Relaxed structures: F-43m CdSe(110) on Fm-3m GeTe(100)

2 cells of CdSe(110) on 3 of GeTe(100), with [1-10] along [011]; the film is strained by +3.2% and −2.7% in the plane and −0.8% along its normal. The learned potential PET-MAD placed the film on the substrate, for up to three pairs of terminations. DFT then relaxed up to 6 Å on each side of the interface, with the rest of the substrate held and the rest of the film rigid, and the same atoms of each slab alone.

The strained slab of F-43m CdSe(110) alone (22 Cd and 22 Se atoms), relaxed in r2SCAN+rVV10:
44
Lattice="4.2036 0 0 0 12.6107 0 0 0 35.84" pbc="T T F"
Se 4.2 3.039 7.03
Se 4.199 9.343 7.034
Cd 2.097 4.318 7.789
Cd 2.098 10.621 7.79
Cd 4.201 1.623 9.226
Cd 4.201 7.927 9.227
Se 2.098 0.022 9.414
Se 2.097 6.327 9.414
Se 4.197 3.145 11.451
Cd 2.096 4.747 11.549
Se 4.196 9.45 11.451
Cd 2.096 11.052 11.549
Se 2.091 0.04 13.632
Cd 4.193 1.641 13.633
Se 2.091 6.345 13.632
Cd 4.193 7.946 13.633
Se 4.193 3.193 15.776
Cd 2.091 4.793 15.777
Se 4.193 9.498 15.776
Cd 2.091 11.098 15.777
Se 2.091 0.04 17.92
Cd 4.193 1.641 17.921
Se 2.091 6.345 17.92
Cd 4.193 7.946 17.921
Se 4.193 3.193 20.064
Cd 2.091 4.793 20.064
Se 4.193 9.498 20.064
Cd 2.091 11.098 20.064
Se 2.091 0.04 22.208
Cd 4.193 1.641 22.209
Se 2.091 6.345 22.208
Cd 4.193 7.946 22.209
Cd 2.096 4.748 24.291
Cd 2.096 11.054 24.291
Se 4.196 3.146 24.387
Se 4.196 9.451 24.387
Se 2.098 0.023 26.429
Se 2.098 6.329 26.429
Cd 4.202 1.626 26.614
Cd 4.202 7.931 26.614
Cd 2.098 4.319 28.053
Cd 2.098 10.624 28.053
Se 4.2 3.042 28.81
Se 4.2 9.348 28.81
